Relaxed structures: AuTc on amorphous HfSiO4

The learned potential PET-MAD made the oxide and the electrode by melting and quenching. DFT then relaxed the atoms toward forces of 0.1 eV/Å.

A periodic stack of oxide and electrode (Au39Hf19O76Si19Tc39), relaxed in r2SCAN:
192
Lattice="10.5 0 0 0 10.5 0 0 0 26.7882" pbc="T T T"
O 4.942 3.848 0.108
Si 3.343 4.188 0.115
O 6.972 5.408 0.166
Si 6.139 6.816 0.221
O 3.064 8.429 0.211
Si 2.583 9.971 0.287
Si 6.549 3.849 0.351
O 2.906 5.754 0.358
O 10.328 6.081 0.745
O 7.102 7.998 0.684
O 6.366 0.268 0.918
Si 10.036 10.224 0.944
O 3.604 0.396 1.146
Si 3.369 7.114 1.159
O 1.197 10.195 1.205
O 4.956 6.82 1.344
O 2.855 3.398 1.469
O 9.796 1.141 1.712
O 7.21 3.321 1.72
O 9.287 9.105 1.794
Si 5.037 0.446 1.896
O 0.087 3.337 2.218
Hf 7.351 9.199 2.201
Hf 0.058 5.295 2.523
O 2.591 7.422 2.517
O 5.08 1.723 2.837
Hf 8.689 2.604 2.779
O 5.211 9.604 2.817
Hf 1.052 1.3 2.912
Si 2.943 3.814 3.024
O 7.836 0.549 3.293
O 1.933 5.033 3.308
O 4.379 4.147 3.69
O 8.963 4.575 3.688
O 2.538 2.422 3.807
O 7.022 8.105 3.834
O 0.182 6.787 3.963
O 1.323 10.269 4.042
O 10.177 1.853 4.293
O 4.582 6.976 4.301
Hf 2.429 6.946 4.489
O 7.543 2.632 4.633
Hf 4.542 2.005 4.747
Si 7.474 0.985 4.814
Hf 4.952 9.059 4.825
O 6.002 0.498 5.193
Si 7.271 7.522 5.335
O 3.587 0.389 5.415
Hf 4.819 5.237 5.365
O 6.971 5.895 5.49
Si 10.156 7.119 5.479
Hf 8.466 4.395 5.606
O 8.788 7.951 5.647
O 3.231 8.476 5.571
O 2.965 5.54 5.788
O 8.588 0.563 5.91
Si 9.905 1.548 5.898
O 0.918 8.007 5.944
Hf 1.87 9.941 5.916
O 5.146 3.359 6.028
O 9.845 5.689 6.166
O 6.184 8.318 6.213
O 9.514 2.98 6.514
O 0.643 0.854 6.6
Au 1.193 5.757 8.652
Au 8.36 9.326 8.661
Au 0.962 3.038 8.829
Au 4.142 4.359 8.78
Au 6.245 7.437 8.805
Au 3.184 9.612 8.783
Au 8.657 2.659 8.947
Au 6.922 4.809 8.911
Au 0.69 8.536 8.902
Au 5.967 2.145 9.13
Au 9.042 6.649 9.21
Au 3.292 1.726 9.327
Au 10.447 0.59 9.421
Au 3.535 6.974 9.484
Au 5.672 9.961 9.825
Au 9.995 4.465 10.755
Au 7.971 0.657 10.91
Au 2.385 4.066 10.982
Tc 0.91 6.884 11.147
Tc 8.073 8.355 11.153
Tc 5.195 5.106 11.275
Tc 7.461 3.33 11.429
Tc 5.434 7.679 11.441
Tc 1.89 0.643 11.493
Tc 2.851 8.873 11.518
Tc 7.542 5.854 11.562
Tc 0.088 9.281 11.659
Au 4.774 2.244 11.837
Au 9.994 1.922 12.343
Tc 3.265 6.419 12.287
Tc 5.786 10.197 12.588
Tc 9.464 7.183 13.027
Tc 0.905 5.292 13.149
Tc 2.099 2.448 13.184
Tc 8.929 4.46 13.225
Tc 8.6 9.741 13.265
Tc 3.541 0.356 13.413
Tc 6.904 7.835 13.403
Tc 7.293 1.638 13.465
Tc 6.238 4.011 13.465
Tc 3.646 4.246 13.476
Tc 1.37 7.854 13.519
Tc 4.176 8.398 13.594
Au 0.754 10.466 14.132
Tc 5.08 1.991 14.719
Tc 7.872 6.045 14.833
Au 5.219 6.198 14.805
Au 0.127 3.194 14.906
Tc 2.498 5.816 15.119
Tc 7.794 3.346 15.304
Au 6.563 9.966 15.276
Tc 10.412 6.201 15.399
Tc 9.247 8.506 15.383
Au 9.037 0.907 15.652
Au 2.359 1.712 15.764
Tc 1.647 8.376 15.949
Au 3.898 9.88 15.875
Tc 4.261 3.995 16.206
Tc 1.672 4.349 16.832
Tc 6.465 4.711 16.813
Au 3.955 7.344 16.895
Tc 7.763 7.003 17.052
Tc 4.813 1.632 17.163
Tc 0.12 9.638 17.167
Au 9.322 4.714 17.381
Au 0.219 2.016 17.641
Au 7.448 2.091 17.73
Tc 1.154 6.652 17.68
Au 7.874 9.72 17.721
Au 2.655 0.039 18.305
Tc 2.941 2.72 18.304
Tc 9.695 7.554 18.371
Au 5.298 9.581 18.41
Au 5.723 6.689 18.789
Au 3.197 5.332 18.923
Au 5.44 3.582 19.06
Au 2.946 8.031 19.383
Au 0.587 9.469 19.796
O 9.291 4.268 20.132
Hf 0.275 2.969 20.227
O 2.332 2.452 20.335
O 9.138 6.954 20.379
O 9.998 1.31 20.769
Si 8.52 5.433 20.891
O 6.929 5.41 20.951
O 7.489 0.847 21.486
O 3.59 4.319 21.737
O 5.77 2.867 21.841
Si 2.665 3.046 21.825
Si 9.71 7.245 21.942
Si 8.963 1.271 22.028
O 0.781 7.466 22.044
O 1.109 3.597 22.15
Hf 5.463 4.823 22.214
Si 6.234 1.418 22.352
O 9.195 5.727 22.382
O 5.045 0.352 22.488
O 8.923 2.812 22.593
O 8.828 8.333 22.719
O 9.522 0.272 23.135
O 2.902 2.065 23.094
O 1.805 9.784 23.223
O 4.245 6.218 23.288
O 6.401 7.674 23.28
Hf 1.962 7.686 23.633
Hf 3.564 0.219 23.805
O 6.631 4.677 23.8
O 6.927 1.706 23.857
Si 7.785 8.186 23.976
O 3.885 8.573 24.02
Si 5.019 7.388 24.069
Hf 8.072 3.524 24.238
Hf 1.093 3.687 24.283
O 1.31 5.873 24.398
Hf 0.331 10.476 24.545
O 0.402 1.95 24.742
O 7.391 9.542 24.753
O 9.761 4.447 24.993
O 8.459 7.12 24.991
O 0.597 8.237 24.988
O 4.858 0.537 25.312
O 2.253 0.061 25.627
Hf 6.698 0.651 25.609
O 2.58 3.659 25.611
Hf 10.198 6.421 25.597
O 5.393 7.083 25.606
O 7.244 2.813 26.048
O 9.63 10.331 26.205

A periodic stack of oxide and electrode (Au39Hf19O76Si19Tc39), relaxed in r2SCAN:
192
Lattice="10.5 0 0 0 10.5 0 0 0 27.1056" pbc="T T T"
Hf 5.775 3.546 0.002
O 5.839 6.97 0.131
O 9.088 8.684 0.151
O 9.314 1.13 0.419
O 6.389 9.506 0.428
Si 5.528 0.344 0.756
O 4.249 4.939 0.848
O 1.871 9.082 0.779
Hf 2.446 0.686 1.194
O 9.213 6.451 1.313
O 2.169 6.663 1.321
Si 5.914 8.14 1.262
O 3.017 2.518 1.504
O 0.434 4.196 1.5
O 6.679 4.208 1.703
Hf 2.348 4.419 1.712
O 4.457 8.408 1.867
Si 9.57 1.223 2.039
O 5.454 0.712 2.286
O 7.079 7.903 2.312
O 0.697 1.014 2.404
Hf 9.264 4.599 2.477
Hf 8.929 8.434 2.523
O 9.038 2.614 2.635
O 8.848 10.375 2.569
Hf 2.564 8.116 2.697
O 2.869 10.193 3
Si 6.151 4.633 3.205
O 5.297 6.029 3.205
O 0.58 8.388 3.265
O 2.51 4.524 3.622
O 5.36 3.424 3.896
O 10.217 5.515 3.906
O 7.556 4.965 4.011
Hf 4.987 10.368 4.061
O 3.296 7.272 4.297
Hf 1.667 0.795 4.388
Si 4.907 7.024 4.474
O 8.92 8.381 4.504
O 5.488 8.535 4.532
Si 10.491 8.574 4.837
O 1.238 2.6 4.85
O 3.55 0.931 5.081
O 6.143 0.885 5.145
Si 2.17 3.921 5.102
O 0.563 9.991 5.352
Si 0.015 5.811 5.483
Hf 5.135 2.533 5.656
O 5.543 6.261 5.749
O 0.485 7.353 5.747
O 3.465 3.582 5.962
O 1.274 4.946 5.97
Hf 7.242 5.278 6.112
O 9.19 5.486 6.317
O 6.656 3.512 6.434
Au 6.686 7.938 7.679
Au 9.636 1.647 8.546
Au 9.049 9.543 8.543
Au 1.215 10.055 8.586
Au 1.773 2.206 8.709
Au 4.54 2.094 8.815
Au 4.447 4.857 8.822
Au 9.614 4.34 8.926
Au 1.727 4.946 8.909
Au 10.074 7.046 8.886
Au 2.293 7.593 8.906
Au 3.94 9.901 8.939
Au 6.585 0.045 9.014
Au 7.216 2.729 8.994
Au 7.106 5.463 9.082
Au 4.854 7.368 9.802
Tc 7.549 7.96 10.169
Au 3.059 3.506 10.904
Tc 2.315 0.583 10.97
Au 9.904 9.126 11.229
Au 10.116 1.348 11.311
Au 5.747 3.088 11.366
Tc 8.901 6.34 11.352
Au 1.168 6.801 11.369
Tc 8.456 3.795 11.511
Tc 6.035 9.221 11.548
Tc 4.542 0.726 11.587
Tc 0.413 4.152 11.57
Tc 3.254 8.758 11.673
Au 6.174 5.721 11.813
Tc 3.505 5.933 12.346
Au 7.556 0.987 12.406
Tc 1.889 2.16 12.939
Tc 7.64 7.727 12.975
Tc 1.275 10.01 13.113
Tc 5.059 7.866 13.362
Tc 9.976 2.876 13.504
Tc 3.878 3.662 13.478
Tc 10.258 7.487 13.524
Tc 7.127 3.627 13.676
Tc 1.417 4.994 13.659
Tc 5.231 1.647 13.791
Tc 9.118 5.249 13.776
Tc 2.2 7.774 13.897
Tc 9.071 9.672 13.919
Tc 3.899 9.956 13.917
Tc 6.47 5.91 14.553
Tc 3.902 5.917 14.818
Au 6.543 9.911 14.824
Tc 0.288 0.955 14.9
Tc 8.122 1.86 15.228
Au 2.959 1.805 15.45
Tc 8.385 7.43 15.447
Tc 0.248 6.106 15.68
Tc 0.335 8.893 15.737
Tc 10.193 3.538 15.845
Au 5.252 3.635 15.882
Tc 5.066 7.873 15.895
Tc 2.61 9.623 15.965
Tc 8.042 4.585 16.095
Au 2.314 4.309 16.322
Tc 2.48 7.209 16.475
Tc 8.918 10.358 16.551
Tc 0.628 1.009 17.185
Tc 6.803 6.525 17.217
Au 6.159 1.334 17.276
Tc 8.775 2.293 17.517
Au 6.773 9.196 17.749
Au 4.277 5.742 17.849
Au 3.405 0.802 17.966
Au 9.234 7.801 18.03
Au 6.476 3.945 18.326
Au 4.11 8.646 18.302
Au 1.245 8.976 18.436
Au 0.704 3.367 18.464
Au 1.054 6.117 18.468
Au 8.961 5.101 18.652
Au 9.458 0.037 19.209
O 2.162 2.833 20.525
O 4.841 3.658 20.529
O 4.136 1.043 20.601
O 3.241 8.995 20.725
Si 3.714 2.574 20.846
O 7.47 3.094 21.43
O 2.021 6.549 21.551
Si 3.192 7.66 21.585
O 4.689 7.023 21.675
O 10.024 2.199 21.935
Hf 5.857 3.677 22.243
Hf 3.743 10.369 22.167
Hf 1.337 2.419 22.293
O 8.104 10.479 22.474
O 3.705 2.565 22.59
O 1.755 0.438 22.706
Hf 8.304 1.911 22.751
O 5.593 9.847 22.777
O 6.651 5.62 22.876
Si 1.333 5.916 22.893
O 1.565 4.328 23.011
O 10.313 6.381 23.041
Si 5.213 6.378 23.063
O 2.96 8.432 23.066
O 4.365 4.979 23.151
O 7.596 7.983 23.326
Si 7.104 9.509 23.28
O 6.229 2.152 23.547
Hf 8.496 6.228 23.762
O 8.618 4.112 23.922
O 2.297 6.283 24.2
O 3.7 0.215 24.316
O 4.794 7.337 24.313
O 1.599 2.335 24.463
Hf 3.3 3.95 24.519
Si 3.164 7.651 24.568
Hf 1.636 0.119 24.736
Hf 5.378 0.963 24.938
O 8.577 1.753 24.878
O 7.025 10.074 24.875
O 10.258 10.104 25.003
Si 8.692 3.314 25.34
O 2.212 8.72 25.405
O 4.451 2.649 25.522
O 4.969 5.023 25.66
O 8.66 6.513 25.677
Si 1.114 2.834 25.996
O 10.148 3.459 26.029
Hf 8.723 10.405 26.138
O 7.496 3.819 26.272
O 2.17 4.028 26.264
O 3.339 7.018 26.312
O 0.534 7.062 26.489
O 1.406 1.317 26.589
Si 4.584 6.065 26.837
O 6.275 1.486 26.918
Si 9.477 7.11 26.942
O 4.094 0.251 27.1
Si 1.915 7.688 27.051

A periodic stack of oxide and electrode (Au39Hf19O76Si19Tc39), relaxed in r2SCAN:
192
Lattice="10.5 0 0 0 10.5 0 0 0 27.694" pbc="T T T"
O 9.207 3.637 0.042
Hf 1.654 9.231 0.008
O 3.751 9.949 0.096
Si 8.804 8.937 0.36
O 1.783 3.229 0.462
O 8.539 0.041 0.617
Hf 7.415 4.209 0.617
O 5.442 7.709 0.715
O 1.165 0.437 0.772
O 4.164 1.817 1.085
Hf 0.049 4.464 1.128
O 2.555 7.903 1.387
O 7.039 2.2 1.603
Si 7.529 0.63 1.721
O 8.614 8.072 1.708
Hf 2.028 1.792 1.844
Hf 4.639 9.075 1.856
O 6.208 10.237 1.938
O 5.67 4.515 1.976
O 8.711 5.134 2.002
O 0.273 2.874 2.499
O 0.549 6.334 2.498
O 3.099 10.387 2.601
Hf 5.194 2.601 2.713
Si 1.866 7.273 2.717
O 8.435 0.516 3.132
Hf 8.986 6.783 3.131
O 3.217 2.986 3.236
Hf 5.208 5.785 3.559
O 3.04 6.515 3.589
O 4.982 8.133 3.634
O 1.359 8.625 3.575
O 7.041 6.495 3.775
O 1.339 0.986 3.939
Si 2.152 10.052 3.866
O 5.197 1.189 4.06
Hf 9.88 2.155 4.192
O 8.597 8.515 4.343
O 8.105 2.91 4.473
O 5.662 3.908 4.456
Si 8.409 10.11 4.527
O 9.612 5.86 5.012
Hf 2.523 2.764 5.131
O 3.067 9.756 5.148
O 9.552 0.44 5.308
Hf 6.598 7.973 5.293
O 6.983 10.056 5.295
O 0.517 3.26 5.386
Hf 3.514 7.755 5.426
Si 6.872 3.337 5.453
O 5.056 6.444 5.501
O 2.717 4.53 5.842
Hf 5.076 0.537 5.892
O 1.797 7.103 6.143
Hf 0.924 5.368 6.198
O 3.488 1.638 6.335
O 7.483 4.552 6.329
O 6.327 2.12 6.36
Si 8.615 5.71 6.369
O 5.05 8.887 6.361
O 7.789 7.085 6.611
O 9.799 5.352 7.41
Au 9.807 0.707 7.569
Au 2.986 4.623 8.562
Au 5.754 1.556 8.851
Au 5.537 9.37 8.933
Au 5.667 4.349 9.026
Au 7.03 6.863 9.105
Au 1.589 6.874 9.244
Au 0.438 9.344 9.181
Au 8.212 9.466 9.434
Au 4.36 6.881 9.581
Au 8.454 1.701 9.711
Au 0.567 4.23 9.74
Au 0.692 1.497 9.789
Au 8.328 4.457 9.8
Au 3.322 2.319 9.913
Au 3.022 9.267 9.956
Au 9.506 7.091 10.179
Tc 4.953 0.417 11.27
Au 6.521 2.792 11.357
Au 4.488 4.858 11.537
Tc 6.263 8.361 11.48
Au 1.877 5.615 11.822
Tc 7.1 6.106 11.83
Tc 2.467 0.629 11.891
Au 0.976 8.346 11.878
Tc 7.544 0.09 11.986
Au 10.259 0.509 12.268
Tc 1.381 2.939 12.258
Au 9.681 5.322 12.31
Tc 4.009 2.417 12.583
Tc 3.971 8.915 12.577
Tc 8.622 8.111 12.68
Au 8.823 2.787 12.953
Tc 5.255 6.691 13.377
Tc 6.254 1.292 13.786
Au 6.391 4.156 13.857
Tc 6.547 9.1 13.891
Tc 4.075 0.235 14.145
Au 2.531 6.961 14.082
Tc 3.509 4.435 14.16
Au 1.324 9.736 14.191
Tc 8.589 0.24 14.339
Tc 1.005 4.427 14.286
Tc 10.365 7.034 14.315
Tc 2.238 1.92 14.364
Tc 7.506 6.629 14.52
Tc 8.83 4.695 15.154
Au 10.184 2.327 15.354
Tc 4.426 8.408 15.372
Tc 8.848 8.621 15.481
Tc 4.548 2.764 15.635
Tc 7.466 2.33 15.659
Tc 4.998 5.825 15.867
Tc 5.827 0.024 16.004
Tc 1.235 8.146 16.324
Tc 2.16 5.483 16.443
Tc 2.921 10.124 16.375
Tc 2.121 2.863 16.623
Tc 10.141 5.957 16.604
Tc 6.583 8.083 16.555
Tc 0.384 0.182 16.704
Tc 6.832 4.569 16.829
Au 8.118 0.057 17.412
Tc 3.56 7.317 17.366
Tc 9.814 8.396 17.695
Tc 6.181 2.275 17.875
Au 4.139 4.248 18.046
Au 8.917 2.587 18.21
Au 3.708 1.338 18.283
Tc 0.958 1.551 18.344
Au 0.625 4.197 18.384
Au 8.339 6.22 18.496
Au 5.589 9.736 18.623
Au 5.697 6.513 18.836
Au 1.286 6.831 18.884
Au 1.701 9.568 18.966
Tc 6.677 3.922 19.384
Au 3.729 8.029 19.929
Hf 4.522 2.557 20.72
O 0.374 4.949 20.806
O 2.844 3.638 20.943
O 7.326 9.608 20.996
O 8.404 4.099 21.134
O 8.622 6.754 21.122
Si 9.41 5.368 21.435
O 5.32 0.9 21.569
O 6.002 3.635 21.565
Si 1.681 4.453 21.727
Si 6.823 0.356 21.913
O 7.79 1.675 21.964
Si 7.467 3.238 22.191
Hf 7.644 8.104 22.334
O 2.236 5.833 22.358
O 1.069 3.48 22.858
O 9.722 5.388 22.993
O 2.079 8.394 23.022
O 6.006 7.317 23.101
O 7.123 10.031 23.355
Si 2.158 6.882 23.586
O 7.736 3.732 23.691
O 9.001 7.803 23.754
O 1.775 1.231 23.895
O 3.479 3.288 23.857
Si 1.921 2.823 24.071
Si 9.717 6.422 24.222
Hf 2.543 9.951 24.159
O 3.614 6.702 24.345
O 5.886 1.864 24.378
Si 5.23 6.75 24.413
O 4.45 9.842 24.42
O 0.823 6.601 24.536
O 5.864 5.217 24.623
Hf 6.08 0.116 25.027
Si 7.407 4.607 25.021
O 8.64 5.654 25.241
Hf 4.749 3.263 25.346
O 1.404 3.422 25.493
O 5.683 7.554 25.747
O 1.886 9.3 25.795
O 3.787 1.687 26.196
O 6.858 3.676 26.252
O 3.609 4.434 26.555
Si 2.04 4.175 26.805
O 5.962 0.592 26.999
O 7.628 8.518 26.995
Si 6.448 7.398 27.191
O 1.082 5.377 27.343
Si 4.43 0.885 27.434
O 7.07 5.959 27.478
O 10.281 8.649 27.528
